Relaxed structures from a DFT study of an adlayer of CHC on Si-terminated tetragonal WSi2(112)

They can include metastable forms and reference structures, such as a clean host or a free molecule. Learned potentials proposed many of the starting structures, and made any amorphous part.

A slab (C2HSi60W24), relaxed in rev-vdW-DF2 with the first 48 atoms held:
87
Lattice="12.8777 0 0 -3.2607 9.6582 0 0 0 27.5" pbc="T T F"
Si 3.079 3.092 6
Si 9.518 3.092 6
Si -0.154 6.311 6
Si 6.285 6.311 6
Si 3.051 9.531 6
Si 9.49 9.531 6
Si 5.51 2.3 6.67
Si 11.949 2.3 6.67
Si 2.276 5.519 6.67
Si 8.715 5.519 6.67
Si -0.957 8.739 6.67
Si 5.482 8.739 6.67
W 1.479 1.485 7.322
W 7.918 1.485 7.322
W 4.685 4.705 7.322
W 11.124 4.705 7.322
W 1.451 7.924 7.322
W 7.89 7.924 7.322
Si 3.887 0.671 7.973
Si 10.326 0.671 7.973
Si 0.654 3.89 7.973
Si 7.093 3.89 7.973
Si 3.86 7.109 7.973
Si 10.299 7.109 7.973
Si 3.085 3.098 8.643
Si 9.524 3.098 8.643
Si -0.148 6.317 8.643
Si 6.29 6.317 8.643
Si 3.057 9.537 8.643
Si 9.496 9.537 8.643
W 5.493 2.283 9.294
W 11.932 2.283 9.294
W 2.26 5.503 9.294
W 8.699 5.503 9.294
W -0.973 8.722 9.294
W 5.465 8.722 9.294
Si 1.462 1.468 9.946
Si 7.901 1.468 9.946
Si 4.668 4.688 9.946
Si 11.107 4.688 9.946
Si 1.435 7.907 9.946
Si 7.874 7.907 9.946
Si 3.893 0.676 10.616
Si 10.332 0.676 10.616
Si 0.66 3.896 10.616
Si 7.099 3.896 10.616
Si 3.866 7.115 10.616
Si 10.304 7.115 10.616
W 3.083 3.092 11.292
W 9.527 3.087 11.275
W -0.166 6.317 11.284
W 6.279 6.305 11.297
W 3.044 9.525 11.28
W 9.491 9.532 11.279
Si 5.53 2.274 11.892
Si 11.939 2.298 11.877
Si 2.271 5.512 11.885
Si 8.7 5.537 11.922
Si -0.961 8.739 11.884
Si 5.485 8.737 11.886
Si 1.443 1.459 12.717
Si 4.651 4.715 12.702
Si 11.121 4.695 12.671
Si 1.41 7.932 12.744
Si 7.885 1.466 12.764
Si 7.84 7.885 12.835
W 7.188 3.884 13.119
W 3.926 0.723 13.221
W 10.358 0.711 13.177
W 0.667 3.937 13.19
W 3.87 7.147 13.175
W 10.306 7.141 13.206
Si 2.936 3.089 13.887
Si 9.527 3.086 13.889
Si -0.249 6.311 13.904
Si 9.457 9.521 13.893
Si 3.009 9.553 13.91
Si 6.153 6.415 13.986
Si 12.018 2.32 14.386
Si 5.222 2.889 14.421
Si 2.098 5.844 14.381
Si -0.996 8.907 14.373
Si 5.359 8.976 14.396
Si 8.905 5.39 14.534
C 7.045 5.114 14.986
C 6.599 3.778 15.35
H 7.245 3.179 16.005

A slab (C2HSi60W24), relaxed in rev-vdW-DF2 with the first 48 atoms held:
87
Lattice="12.8777 0 0 -3.2607 9.6582 0 0 0 27.5" pbc="T T F"
Si 3.079 3.092 6
Si 9.518 3.092 6
Si -0.154 6.311 6
Si 6.285 6.311 6
Si 3.051 9.531 6
Si 9.49 9.531 6
Si 5.51 2.3 6.67
Si 11.949 2.3 6.67
Si 2.276 5.519 6.67
Si 8.715 5.519 6.67
Si -0.957 8.739 6.67
Si 5.482 8.739 6.67
W 1.479 1.485 7.322
W 7.918 1.485 7.322
W 4.685 4.705 7.322
W 11.124 4.705 7.322
W 1.451 7.924 7.322
W 7.89 7.924 7.322
Si 3.887 0.671 7.973
Si 10.326 0.671 7.973
Si 0.654 3.89 7.973
Si 7.093 3.89 7.973
Si 3.86 7.109 7.973
Si 10.299 7.109 7.973
Si 3.085 3.098 8.643
Si 9.524 3.098 8.643
Si -0.148 6.317 8.643
Si 6.29 6.317 8.643
Si 3.057 9.537 8.643
Si 9.496 9.537 8.643
W 5.493 2.283 9.294
W 11.932 2.283 9.294
W 2.26 5.503 9.294
W 8.699 5.503 9.294
W -0.973 8.722 9.294
W 5.465 8.722 9.294
Si 1.462 1.468 9.946
Si 7.901 1.468 9.946
Si 4.668 4.688 9.946
Si 11.107 4.688 9.946
Si 1.435 7.907 9.946
Si 7.874 7.907 9.946
Si 3.893 0.676 10.616
Si 10.332 0.676 10.616
Si 0.66 3.896 10.616
Si 7.099 3.896 10.616
Si 3.866 7.115 10.616
Si 10.304 7.115 10.616
W 3.073 3.083 11.269
W 9.51 3.094 11.27
W -0.161 6.305 11.272
W 6.288 6.315 11.292
W 3.054 9.534 11.297
W 9.492 9.534 11.258
Si 5.515 2.284 11.876
Si 11.95 2.3 11.87
Si 2.259 5.513 11.872
Si 8.71 5.508 11.905
Si -0.959 8.733 11.877
Si 5.478 8.733 11.903
Si 7.898 7.964 12.588
Si 4.604 4.648 12.666
Si 1.44 1.47 12.77
Si 7.898 1.468 12.772
Si 11.08 4.687 12.784
Si 1.414 7.912 12.784
W 3.916 0.696 13.184
W 10.345 0.707 13.158
W 0.687 3.919 13.183
W 7.128 3.933 13.206
W 3.893 7.126 13.172
W 10.311 7.144 13.188
Si 3.04 3.09 13.9
Si 9.463 3.083 13.901
Si 6.039 6.091 13.944
Si -0.211 6.314 13.886
Si 3.041 9.524 13.924
Si 9.4 9.518 13.886
Si 11.842 2.5 14.349
Si 5.45 2.467 14.361
Si 2.21 5.702 14.369
Si -1.079 8.959 14.358
Si 8.55 5.882 14.517
Si 5.511 8.814 14.491
C 7.145 6.89 15.278
C 6.646 8.019 15.832
H 7.068 8.562 16.687

A slab (C4H2Si60W24), relaxed in rev-vdW-DF2 with the first 48 atoms held:
90
Lattice="12.8777 0 0 -3.2607 9.6582 0 0 0 27.5" pbc="T T F"
Si 3.079 3.092 6
Si 9.518 3.092 6
Si -0.154 6.311 6
Si 6.285 6.311 6
Si 3.051 9.531 6
Si 9.49 9.531 6
Si 5.51 2.3 6.67
Si 11.949 2.3 6.67
Si 2.276 5.519 6.67
Si 8.715 5.519 6.67
Si -0.957 8.739 6.67
Si 5.482 8.739 6.67
W 1.479 1.485 7.322
W 7.918 1.485 7.322
W 4.685 4.705 7.322
W 11.124 4.705 7.322
W 1.451 7.924 7.322
W 7.89 7.924 7.322
Si 3.887 0.671 7.973
Si 10.326 0.671 7.973
Si 0.654 3.89 7.973
Si 7.093 3.89 7.973
Si 3.86 7.109 7.973
Si 10.299 7.109 7.973
Si 3.085 3.098 8.643
Si 9.524 3.098 8.643
Si -0.148 6.317 8.643
Si 6.29 6.317 8.643
Si 3.057 9.537 8.643
Si 9.496 9.537 8.643
W 5.493 2.283 9.294
W 11.932 2.283 9.294
W 2.26 5.503 9.294
W 8.699 5.503 9.294
W -0.973 8.722 9.294
W 5.465 8.722 9.294
Si 1.462 1.468 9.946
Si 7.901 1.468 9.946
Si 4.668 4.688 9.946
Si 11.107 4.688 9.946
Si 1.435 7.907 9.946
Si 7.874 7.907 9.946
Si 3.893 0.676 10.616
Si 10.332 0.676 10.616
Si 0.66 3.896 10.616
Si 7.099 3.896 10.616
Si 3.866 7.115 10.616
Si 10.304 7.115 10.616
W 3.071 3.101 11.287
W 9.511 3.087 11.299
W -0.141 6.312 11.282
W 6.282 6.312 11.299
W 3.052 9.54 11.301
W 9.487 9.525 11.3
Si 5.504 2.294 11.892
Si 11.938 2.322 11.931
Si 2.267 5.525 11.878
Si 8.734 5.502 11.884
Si 5.496 8.722 11.91
Si -0.976 8.751 11.927
Si 1.454 1.457 12.729
Si 7.872 1.52 12.704
Si 4.629 4.705 12.695
Si 1.436 7.907 12.654
Si 7.868 7.93 12.713
Si 11.078 4.655 12.825
W 10.401 0.689 13.131
W 10.402 7.083 13.115
W 3.879 0.716 13.207
W 0.662 3.937 13.194
W 7.1 3.961 13.209
W 3.876 7.17 13.217
Si 2.97 3.077 13.919
Si -0.158 6.305 13.905
Si 6.141 6.318 13.912
Si 2.874 9.51 13.903
Si 9.364 3.229 13.986
Si 9.403 9.632 13.998
Si 5.326 2.641 14.356
Si 2.306 5.591 14.358
Si 8.428 6.101 14.421
Si 5.167 9.402 14.439
Si -0.777 8.608 14.543
Si -0.759 2.25 14.569
C 10.256 1.953 14.985
C -2.624 8.316 14.999
C 9.825 6.964 15.333
C 9.816 0.619 15.368
H 10.446 0.028 16.043
H 10.472 6.363 15.984

A slab (C4H2Si60W24), relaxed in rev-vdW-DF2 with the first 48 atoms held:
90
Lattice="12.8777 0 0 -3.2607 9.6582 0 0 0 27.5" pbc="T T F"
Si 3.079 3.092 6
Si 9.518 3.092 6
Si -0.154 6.311 6
Si 6.285 6.311 6
Si 3.051 9.531 6
Si 9.49 9.531 6
Si 5.51 2.3 6.67
Si 11.949 2.3 6.67
Si 2.276 5.519 6.67
Si 8.715 5.519 6.67
Si -0.957 8.739 6.67
Si 5.482 8.739 6.67
W 1.479 1.485 7.322
W 7.918 1.485 7.322
W 4.685 4.705 7.322
W 11.124 4.705 7.322
W 1.451 7.924 7.322
W 7.89 7.924 7.322
Si 3.887 0.671 7.973
Si 10.326 0.671 7.973
Si 0.654 3.89 7.973
Si 7.093 3.89 7.973
Si 3.86 7.109 7.973
Si 10.299 7.109 7.973
Si 3.085 3.098 8.643
Si 9.524 3.098 8.643
Si -0.148 6.317 8.643
Si 6.29 6.317 8.643
Si 3.057 9.537 8.643
Si 9.496 9.537 8.643
W 5.493 2.283 9.294
W 11.932 2.283 9.294
W 2.26 5.503 9.294
W 8.699 5.503 9.294
W -0.973 8.722 9.294
W 5.465 8.722 9.294
Si 1.462 1.468 9.946
Si 7.901 1.468 9.946
Si 4.668 4.688 9.946
Si 11.107 4.688 9.946
Si 1.435 7.907 9.946
Si 7.874 7.907 9.946
Si 3.893 0.676 10.616
Si 10.332 0.676 10.616
Si 0.66 3.896 10.616
Si 7.099 3.896 10.616
Si 3.866 7.115 10.616
Si 10.304 7.115 10.616
W 3.095 3.09 11.287
W 9.534 3.09 11.287
W -0.167 6.314 11.304
W 6.272 6.314 11.304
W 3.047 9.53 11.288
W 9.486 9.53 11.288
Si 5.531 2.272 11.878
Si 11.969 2.272 11.878
Si 2.257 5.543 11.914
Si 8.696 5.543 11.914
Si -0.955 8.742 11.893
Si 5.484 8.742 11.893
Si 1.449 1.463 12.725
Si 7.888 1.463 12.726
Si 4.671 4.71 12.651
Si 11.11 4.71 12.65
Si 1.398 7.9 12.851
Si 7.837 7.9 12.851
W 0.74 3.902 13.124
W 7.178 3.902 13.124
W 3.925 0.736 13.228
W 10.364 0.736 13.228
W 3.842 7.132 13.195
W 10.281 7.132 13.195
Si 2.988 3.092 13.892
Si 9.427 3.093 13.892
Si 3.005 9.545 13.917
Si 9.444 9.545 13.917
Si -0.322 6.427 13.986
Si 6.117 6.427 13.986
Si 5.279 2.834 14.403
Si 11.718 2.833 14.403
Si -1.082 8.971 14.389
Si 5.357 8.971 14.389
Si 2.399 5.469 14.563
Si 8.838 5.469 14.562
C 0.553 5.143 14.997
C 6.992 5.143 14.997
C 0.148 3.792 15.355
C 6.587 3.792 15.355
H 0.815 3.215 16.01
H 7.253 3.215 16.01

A slab (C4H2Si60W24), relaxed in rev-vdW-DF2 with the first 48 atoms held:
90
Lattice="12.8777 0 0 -3.2607 9.6582 0 0 0 27.5" pbc="T T F"
Si 3.079 3.092 6
Si 9.518 3.092 6
Si -0.154 6.311 6
Si 6.285 6.311 6
Si 3.051 9.531 6
Si 9.49 9.531 6
Si 5.51 2.3 6.67
Si 11.949 2.3 6.67
Si 2.276 5.519 6.67
Si 8.715 5.519 6.67
Si -0.957 8.739 6.67
Si 5.482 8.739 6.67
W 1.479 1.485 7.322
W 7.918 1.485 7.322
W 4.685 4.705 7.322
W 11.124 4.705 7.322
W 1.451 7.924 7.322
W 7.89 7.924 7.322
Si 3.887 0.671 7.973
Si 10.326 0.671 7.973
Si 0.654 3.89 7.973
Si 7.093 3.89 7.973
Si 3.86 7.109 7.973
Si 10.299 7.109 7.973
Si 3.085 3.098 8.643
Si 9.524 3.098 8.643
Si -0.148 6.317 8.643
Si 6.29 6.317 8.643
Si 3.057 9.537 8.643
Si 9.496 9.537 8.643
W 5.493 2.283 9.294
W 11.932 2.283 9.294
W 2.26 5.503 9.294
W 8.699 5.503 9.294
W -0.973 8.722 9.294
W 5.465 8.722 9.294
Si 1.462 1.468 9.946
Si 7.901 1.468 9.946
Si 4.668 4.688 9.946
Si 11.107 4.688 9.946
Si 1.435 7.907 9.946
Si 7.874 7.907 9.946
Si 3.893 0.676 10.616
Si 10.332 0.676 10.616
Si 0.66 3.896 10.616
Si 7.099 3.896 10.616
Si 3.866 7.115 10.616
Si 10.304 7.115 10.616
W 3.083 3.088 11.274
W 9.532 3.073 11.314
W -0.167 6.303 11.296
W 6.271 6.322 11.28
W 3.062 9.529 11.287
W 9.466 9.533 11.293
Si 5.508 2.295 11.877
Si 11.982 2.279 11.893
Si 2.248 5.532 11.913
Si 8.707 5.516 11.895
Si -0.961 8.745 11.893
Si 5.473 8.728 11.916
Si 7.889 1.463 12.717
Si 4.672 4.69 12.654
Si 11.098 4.733 12.68
Si 1.454 1.474 12.765
Si 1.396 7.88 12.83
Si 7.847 7.932 12.768
W 0.753 3.89 13.127
W 3.914 0.724 13.182
W 7.102 3.943 13.19
W 3.855 7.109 13.184
W 10.313 7.14 13.166
W 10.373 0.715 13.349
Si 3.073 3.105 13.889
Si 9.359 3.101 13.892
Si 6.194 6.307 13.884
Si 9.506 9.543 13.898
Si 2.974 9.567 13.876
Si -0.278 6.435 13.996
Si 5.462 2.456 14.39
Si 11.656 2.953 14.416
Si 8.527 5.879 14.408
Si -1 8.901 14.425
Si 2.451 5.423 14.529
Si 5.123 8.783 14.57
C 0.607 5.139 14.999
C 9.888 0.258 15.239
C 0.163 3.801 15.356
H 0.8 3.197 16.012
C 5.914 9.309 16.167
H 5.818 9.251 17.247

A slab (C4H2Si60W24), relaxed in rev-vdW-DF2 with the first 48 atoms held:
90
Lattice="12.8777 0 0 -3.2607 9.6582 0 0 0 27.5" pbc="T T F"
Si 3.079 3.092 6
Si 9.518 3.092 6
Si -0.154 6.311 6
Si 6.285 6.311 6
Si 3.051 9.531 6
Si 9.49 9.531 6
Si 5.51 2.3 6.67
Si 11.949 2.3 6.67
Si 2.276 5.519 6.67
Si 8.715 5.519 6.67
Si -0.957 8.739 6.67
Si 5.482 8.739 6.67
W 1.479 1.485 7.322
W 7.918 1.485 7.322
W 4.685 4.705 7.322
W 11.124 4.705 7.322
W 1.451 7.924 7.322
W 7.89 7.924 7.322
Si 3.887 0.671 7.973
Si 10.326 0.671 7.973
Si 0.654 3.89 7.973
Si 7.093 3.89 7.973
Si 3.86 7.109 7.973
Si 10.299 7.109 7.973
Si 3.085 3.098 8.643
Si 9.524 3.098 8.643
Si -0.148 6.317 8.643
Si 6.29 6.317 8.643
Si 3.057 9.537 8.643
Si 9.496 9.537 8.643
W 5.493 2.283 9.294
W 11.932 2.283 9.294
W 2.26 5.503 9.294
W 8.699 5.503 9.294
W -0.973 8.722 9.294
W 5.465 8.722 9.294
Si 1.462 1.468 9.946
Si 7.901 1.468 9.946
Si 4.668 4.688 9.946
Si 11.107 4.688 9.946
Si 1.435 7.907 9.946
Si 7.874 7.907 9.946
Si 3.893 0.676 10.616
Si 10.332 0.676 10.616
Si 0.66 3.896 10.616
Si 7.099 3.896 10.616
Si 3.866 7.115 10.616
Si 10.304 7.115 10.616
W 3.077 3.087 11.316
W -0.153 6.31 11.303
W 6.289 6.318 11.26
W 3.06 9.547 11.327
W 9.491 9.527 11.285
W 9.509 3.088 11.359
Si 5.523 2.301 11.892
Si 11.934 2.296 11.9
Si 2.288 5.49 11.896
Si 8.675 5.53 11.88
Si -0.963 8.727 11.881
Si 5.487 8.729 11.932
Si 1.436 1.468 12.686
Si 4.648 4.705 12.71
Si 11.118 4.691 12.651
Si 1.409 7.907 12.681
Si 7.892 7.892 12.67
Si 7.91 1.41 12.778
W 3.941 7.085 13.118
W 10.401 0.646 13.157
W 3.896 0.695 13.197
W 0.658 3.935 13.219
W 7.065 3.984 13.175
W 10.32 7.158 13.194
Si 2.909 3.084 13.944
Si -0.291 6.296 13.907
Si 6.28 6.298 13.894
Si 9.43 9.501 13.91
Si 2.839 9.5 13.962
Si 9.529 2.974 14.142
Si 12.046 2.263 14.39
Si 5.133 2.656 14.383
Si 8.999 5.381 14.355
Si 1.997 6.121 14.445
Si -1.096 9.03 14.382
C 7.79 2.306 14.49
Si 5.715 8.579 14.519
C 3.85 8.332 14.986
C 6.743 2.92 15.229
C 3.402 6.992 15.358
H 4.04 6.396 16.022
H 6.948 3.496 16.138

A slab (C12H6Si60W24), relaxed in rev-vdW-DF2 with the first 48 atoms held:
102
Lattice="12.8777 0 0 -3.2607 9.6582 0 0 0 27.5" pbc="T T F"
Si 3.079 3.092 6
Si 9.518 3.092 6
Si -0.154 6.311 6
Si 6.285 6.311 6
Si 3.051 9.531 6
Si 9.49 9.531 6
Si 5.51 2.3 6.67
Si 11.949 2.3 6.67
Si 2.276 5.519 6.67
Si 8.715 5.519 6.67
Si -0.957 8.739 6.67
Si 5.482 8.739 6.67
W 1.479 1.485 7.322
W 7.918 1.485 7.322
W 4.685 4.705 7.322
W 11.124 4.705 7.322
W 1.451 7.924 7.322
W 7.89 7.924 7.322
Si 3.887 0.671 7.973
Si 10.326 0.671 7.973
Si 0.654 3.89 7.973
Si 7.093 3.89 7.973
Si 3.86 7.109 7.973
Si 10.299 7.109 7.973
Si 3.085 3.098 8.643
Si 9.524 3.098 8.643
Si -0.148 6.317 8.643
Si 6.29 6.317 8.643
Si 3.057 9.537 8.643
Si 9.496 9.537 8.643
W 5.493 2.283 9.294
W 11.932 2.283 9.294
W 2.26 5.503 9.294
W 8.699 5.503 9.294
W -0.973 8.722 9.294
W 5.465 8.722 9.294
Si 1.462 1.468 9.946
Si 7.901 1.468 9.946
Si 4.668 4.688 9.946
Si 11.107 4.688 9.946
Si 1.435 7.907 9.946
Si 7.874 7.907 9.946
Si 3.893 0.676 10.616
Si 10.332 0.676 10.616
Si 0.66 3.896 10.616
Si 7.099 3.896 10.616
Si 3.866 7.115 10.616
Si 10.304 7.115 10.616
W 3.106 3.088 11.324
W 9.514 3.088 11.324
W -0.148 6.322 11.266
W 6.286 6.312 11.299
W 3.058 9.528 11.283
W 9.475 9.538 11.353
Si 11.948 2.306 11.918
Si 2.277 5.534 11.91
Si 5.475 8.717 11.925
Si 5.472 2.271 12
Si 8.698 5.519 12.019
Si -0.972 8.708 12.025
Si 7.884 1.456 12.379
Si 11.132 4.72 12.53
Si 1.438 7.939 12.608
Si 4.692 4.704 12.701
Si 1.446 1.435 12.793
Si 7.876 7.903 12.793
W 0.665 3.947 13.132
W 3.899 0.636 13.214
W 10.284 0.757 13.22
W 7.131 3.821 13.161
W 3.881 7.138 13.199
W 10.335 7.077 13.21
Si 9.429 3.037 13.949
Si 2.872 3.112 13.877
Si -0.33 6.123 13.863
Si 6.19 6.312 13.894
Si 12.606 0.038 14.021
Si 2.923 9.413 13.953
C 8.055 1.774 14.207
Si 2.153 5.745 14.516
Si 5.788 8.599 14.466
Si 12.013 2.484 14.574
C 3.981 2.169 14.991
Si 5.78 2.658 14.954
C 7.264 5.307 15.02
C -2.488 8.547 15.043
C 6.997 1.174 15.079
Si 9.105 5.781 15.072
Si -0.67 9.129 15.123
C 10.027 4.142 15.341
C 0.812 6.772 15.266
C 6.904 4.04 15.547
C 3.651 0.935 15.627
C 10.13 7.246 15.594
C 11.171 3.624 15.874
C 0.392 7.817 16
H 7.313 0.783 16.061
H 7.735 3.557 16.096
H -1.885 6.842 16.153
H 4.47 0.534 16.252
H -1.161 4.068 16.719
H 0.872 8.068 16.96

A slab (C12H6Si60W24), relaxed in rev-vdW-DF2 with the first 48 atoms held:
102
Lattice="12.8777 0 0 -3.2607 9.6582 0 0 0 27.5" pbc="T T F"
Si 3.079 3.092 6
Si 9.518 3.092 6
Si -0.154 6.311 6
Si 6.285 6.311 6
Si 3.051 9.531 6
Si 9.49 9.531 6
Si 5.51 2.3 6.67
Si 11.949 2.3 6.67
Si 2.276 5.519 6.67
Si 8.715 5.519 6.67
Si -0.957 8.739 6.67
Si 5.482 8.739 6.67
W 1.479 1.485 7.322
W 7.918 1.485 7.322
W 4.685 4.705 7.322
W 11.124 4.705 7.322
W 1.451 7.924 7.322
W 7.89 7.924 7.322
Si 3.887 0.671 7.973
Si 10.326 0.671 7.973
Si 0.654 3.89 7.973
Si 7.093 3.89 7.973
Si 3.86 7.109 7.973
Si 10.299 7.109 7.973
Si 3.085 3.098 8.643
Si 9.524 3.098 8.643
Si -0.148 6.317 8.643
Si 6.29 6.317 8.643
Si 3.057 9.537 8.643
Si 9.496 9.537 8.643
W 5.493 2.283 9.294
W 11.932 2.283 9.294
W 2.26 5.503 9.294
W 8.699 5.503 9.294
W -0.973 8.722 9.294
W 5.465 8.722 9.294
Si 1.462 1.468 9.946
Si 7.901 1.468 9.946
Si 4.668 4.688 9.946
Si 11.107 4.688 9.946
Si 1.435 7.907 9.946
Si 7.874 7.907 9.946
Si 3.893 0.676 10.616
Si 10.332 0.676 10.616
Si 0.66 3.896 10.616
Si 7.099 3.896 10.616
Si 3.866 7.115 10.616
Si 10.304 7.115 10.616
W 3.087 3.089 11.303
W 9.525 3.083 11.286
W -0.151 6.33 11.261
W 6.287 6.308 11.307
W 3.057 9.521 11.264
W 9.463 9.534 11.354
Si 11.927 2.32 11.924
Si 2.251 5.54 11.891
Si 5.476 8.743 11.924
Si 5.502 2.273 11.961
Si 8.714 5.522 11.989
Si -0.955 8.71 12.031
Si 11.102 4.7 12.552
Si 1.465 7.966 12.634
Si 1.442 1.439 12.736
Si 7.845 1.459 12.706
Si 4.621 4.692 12.764
Si 7.903 7.934 12.784
W 7.124 3.884 13.138
W 0.652 3.962 13.117
W 3.9 0.673 13.225
W 3.875 7.115 13.164
W 10.354 7.075 13.2
W 10.314 0.738 13.306
Si 9.322 2.993 13.894
Si 2.794 3.118 13.885
Si -0.328 6.123 13.859
Si 6.226 6.446 13.854
Si 2.933 9.596 13.866
Si 12.643 0.033 14.024
Si -0.817 2.481 14.55
Si 2.154 5.766 14.489
Si 4.975 8.782 14.648
Si 5.32 3.29 14.717
C 7.258 5.353 14.95
C 3.886 2.182 15.022
Si 9.108 5.738 15.022
C -2.484 8.523 15.049
Si -0.664 9.117 15.138
C 9.817 0.242 15.182
C 10.022 4.093 15.271
C 0.823 6.771 15.269
C 6.715 4.163 15.547
C 3.635 0.933 15.645
C 10.144 7.198 15.559
C 11.166 3.604 15.826
C 0.406 7.813 16.008
H -1.88 6.792 16.129
H 4.479 0.557 16.245
C 5.869 9.338 16.163
H 7.339 3.609 16.263
H -1.172 4.084 16.654
H 0.888 8.06 16.967
H 5.892 9.267 17.247

A slab (C16H8Si60W24), relaxed in rev-vdW-DF2 with the first 48 atoms held:
108
Lattice="12.8777 0 0 -3.2607 9.6582 0 0 0 27.5" pbc="T T F"
Si 3.079 3.092 6
Si 9.518 3.092 6
Si -0.154 6.311 6
Si 6.285 6.311 6
Si 3.051 9.531 6
Si 9.49 9.531 6
Si 5.51 2.3 6.67
Si 11.949 2.3 6.67
Si 2.276 5.519 6.67
Si 8.715 5.519 6.67
Si -0.957 8.739 6.67
Si 5.482 8.739 6.67
W 1.479 1.485 7.322
W 7.918 1.485 7.322
W 4.685 4.705 7.322
W 11.124 4.705 7.322
W 1.451 7.924 7.322
W 7.89 7.924 7.322
Si 3.887 0.671 7.973
Si 10.326 0.671 7.973
Si 0.654 3.89 7.973
Si 7.093 3.89 7.973
Si 3.86 7.109 7.973
Si 10.299 7.109 7.973
Si 3.085 3.098 8.643
Si 9.524 3.098 8.643
Si -0.148 6.317 8.643
Si 6.29 6.317 8.643
Si 3.057 9.537 8.643
Si 9.496 9.537 8.643
W 5.493 2.283 9.294
W 11.932 2.283 9.294
W 2.26 5.503 9.294
W 8.699 5.503 9.294
W -0.973 8.722 9.294
W 5.465 8.722 9.294
Si 1.462 1.468 9.946
Si 7.901 1.468 9.946
Si 4.668 4.688 9.946
Si 11.107 4.688 9.946
Si 1.435 7.907 9.946
Si 7.874 7.907 9.946
Si 3.893 0.676 10.616
Si 10.332 0.676 10.616
Si 0.66 3.896 10.616
Si 7.099 3.896 10.616
Si 3.866 7.115 10.616
Si 10.304 7.115 10.616
W 3.096 3.092 11.3
W 9.528 3.06 11.336
W -0.145 6.321 11.276
W 3.062 9.513 11.267
W 6.265 6.312 11.356
W 9.466 9.538 11.359
Si 11.932 2.315 11.944
Si 5.483 2.252 12.025
Si 2.259 5.549 11.965
Si 8.684 5.494 12.032
Si -0.969 8.695 12.034
Si 5.467 8.699 11.976
Si 7.884 1.442 12.391
Si 11.117 4.72 12.54
Si 4.672 4.645 12.587
Si 1.454 7.917 12.596
Si 1.45 1.421 12.659
Si 7.913 7.901 12.707
W 0.652 3.957 13.145
W 3.888 0.649 13.22
W 7.173 3.808 13.19
W 10.305 7.076 13.201
W 10.315 0.676 13.295
W 3.884 7.138 13.255
Si 2.744 2.978 13.833
Si -0.369 6.191 13.822
Si 2.84 9.414 13.916
Si 9.445 2.988 13.981
Si 6.236 6.211 13.974
Si 12.66 0.072 14.056
C 8.114 1.66 14.204
C 4.515 5.278 14.5
Si -0.71 2.406 14.608
Si 5.215 8.727 14.801
Si 5.276 3.622 14.918
Si 1.734 5.404 14.878
C 7.417 0.66 15.04
C 3.956 2.291 15.013
C 7.455 5.274 15.03
Si 9.252 5.728 15.1
C -2.453 8.564 15.061
C 7.112 9.418 15.097
C 3.437 5.98 15.181
Si -0.624 9.222 15.173
C 10.134 4.072 15.354
C 0.591 6.745 15.356
C 3.732 1.037 15.642
C 6.929 4.055 15.57
C 10.207 7.249 15.594
C 11.29 3.556 15.864
C 0.357 7.878 16.047
H 7.12 0.911 16.073
H 3.67 6.476 16.136
H -1.79 6.876 16.143
C 6.62 8.717 16.087
H 7.575 3.397 16.161
H 4.554 0.683 16.286
H -1.028 4.028 16.686
H 0.856 8.059 17.013
H 6.858 8.366 17.086

A slab (C16H8Si60W24), relaxed in rev-vdW-DF2 with the first 48 atoms held:
108
Lattice="12.8777 0 0 -3.2607 9.6582 0 0 0 27.5" pbc="T T F"
Si 3.079 3.092 6
Si 9.518 3.092 6
Si -0.154 6.311 6
Si 6.285 6.311 6
Si 3.051 9.531 6
Si 9.49 9.531 6
Si 5.51 2.3 6.67
Si 11.949 2.3 6.67
Si 2.276 5.519 6.67
Si 8.715 5.519 6.67
Si -0.957 8.739 6.67
Si 5.482 8.739 6.67
W 1.479 1.485 7.322
W 7.918 1.485 7.322
W 4.685 4.705 7.322
W 11.124 4.705 7.322
W 1.451 7.924 7.322
W 7.89 7.924 7.322
Si 3.887 0.671 7.973
Si 10.326 0.671 7.973
Si 0.654 3.89 7.973
Si 7.093 3.89 7.973
Si 3.86 7.109 7.973
Si 10.299 7.109 7.973
Si 3.085 3.098 8.643
Si 9.524 3.098 8.643
Si -0.148 6.317 8.643
Si 6.29 6.317 8.643
Si 3.057 9.537 8.643
Si 9.496 9.537 8.643
W 5.493 2.283 9.294
W 11.932 2.283 9.294
W 2.26 5.503 9.294
W 8.699 5.503 9.294
W -0.973 8.722 9.294
W 5.465 8.722 9.294
Si 1.462 1.468 9.946
Si 7.901 1.468 9.946
Si 4.668 4.688 9.946
Si 11.107 4.688 9.946
Si 1.435 7.907 9.946
Si 7.874 7.907 9.946
Si 3.893 0.676 10.616
Si 10.332 0.676 10.616
Si 0.66 3.896 10.616
Si 7.099 3.896 10.616
Si 3.866 7.115 10.616
Si 10.304 7.115 10.616
W 3.095 3.08 11.319
W 9.511 3.08 11.33
W -0.157 6.312 11.256
W 6.284 6.323 11.311
W 3.056 9.531 11.289
W 9.471 9.531 11.342
Si 11.964 2.305 11.913
Si 2.254 5.524 11.949
Si 5.473 2.281 11.993
Si 8.699 5.525 12.013
Si -0.954 8.7 12.021
Si 5.466 8.716 12.014
Si 7.896 1.448 12.387
Si 11.129 4.719 12.542
Si 1.426 7.926 12.64
Si 4.657 4.695 12.723
Si 7.898 7.935 12.746
Si 1.47 1.446 12.756
W 0.653 3.917 13.136
W 3.906 0.638 13.207
W 7.098 3.875 13.167
W 3.836 7.121 13.196
W 10.333 7.086 13.203
W 10.334 0.765 13.331
Si -0.305 6.151 13.829
Si 6.184 6.382 13.85
Si 2.87 3.145 13.879
Si 9.387 3.084 13.943
Si 2.917 9.467 13.95
Si 9.386 9.625 13.939
C 8.016 1.818 14.185
Si 11.94 2.623 14.591
Si 2.274 5.662 14.797
C 3.972 2.175 14.971
Si 5.757 2.706 14.956
C 7.236 5.366 14.997
C -2.451 8.563 15.04
C 6.589 9.443 15.003
C 6.982 1.219 15.085
Si 9.078 5.834 15.06
C 0.839 6.812 15.147
Si -0.636 9.129 15.141
C 9.978 4.189 15.355
Si 4.631 7.824 15.386
C 6.871 4.1 15.542
C 3.661 0.948 15.62
C 10.141 7.269 15.595
C 11.109 3.696 15.933
C 0.442 7.814 15.961
H 7.313 0.898 16.086
H 7.704 3.628 16.099
C 6.107 8.824 16.052
H 4.487 0.557 16.241
H -1.886 6.853 16.163
C 2.938 5.036 16.4
H -1.252 4.156 16.787
H 0.979 8.034 16.899
H 6.363 8.89 17.111
C 3.363 4.633 17.471
H 3.74 4.28 18.41
